Computed properties of SrCa3Ag4 (P3m1)

This crystal was derived from SrCa3Cu4 (P3m1; itself a constructed crystal) by replacing Cu by Ag.

How was it computed?
Structure relaxed by r2SCAN in a DFT program. Relaxed separately: the hybrid HISS and PBEsol.

Computing times, on virtual CPUs of a shared AMD EPYC server
Method | k-points | One run
r2SCAN | 11×11×3 | 1.9 min on 1 CPU
PBEsol | 11×11×3 | 70 s on 1 CPU
r2SCAN+rVV10 | 11×11×3 | 71 s on 1 CPU
HISS | 9×9×3 | 70 s on 12 CPUs
One run is the wall time to compute the 8-atom cell from scratch, at fixed geometry with those k-points, plus any analysis of its bands, orbitals and charges, which differs between methods.

A machine-learned potential finds that this structure, once disturbed, distorts and gains at least 61 meV per atom. HISS tends to make a metal's bands too wide and its moments too large, so a GGA is often nearer to measurement. HISS is a doubly range-separated hybrid on PBE, with exact exchange only at middle range. The density of states is a broadened average over interpolated bands, and can be 20% or more from the value at the Fermi level itself.

Where are the atoms?
data_SrCa3Ag4
_symmetry_space_group_name_H-M 'P3m1'
_symmetry_Int_Tables_number 156
_cell_length_a 4.642
_cell_length_b 4.642
_cell_length_c 13.997
_cell_angle_alpha 90
_cell_angle_beta 90
_cell_angle_gamma 120
loop_
_atom_site_label
_atom_site_fract_x
_atom_site_fract_y
_atom_site_fract_z
Ca1 0 0 0.2695
Ca2 0.3333 0.6667 0.4893
Ca3 0.3333 0.6667 0.7476
Ag1 0 0 0.6159
Ag2 0.3333 0.6667 0.147
Ag3 0.6667 0.3333 0.1434
Ag4 0.6667 0.3333 0.6189
Sr1 0 0 0.9955

What does the calculation predict?
Formation energy (eV/atom): r2SCAN gives −0.170, PBEsol gives −0.169
Volume per atom (Å³): r2SCAN gives 32.66, HISS gives 34.02, PBEsol gives 30.73
Bulk modulus (GPa): r2SCAN gives 26, PBEsol gives 22
Density of states at E_F (states/eV per atom): r2SCAN gives 0.56, HISS gives 0.47, PBEsol gives 0.58

It has no band gap in r2SCAN. It has none in HISS either.

What is known of its stability?
At 0 K, PBEsol finds no imaginary vibration at the zone centre, though the machine-learned potential PET-OMat-S finds it unstable, with imaginary vibration in a supercell of 32 atoms (down to 31i cm⁻¹).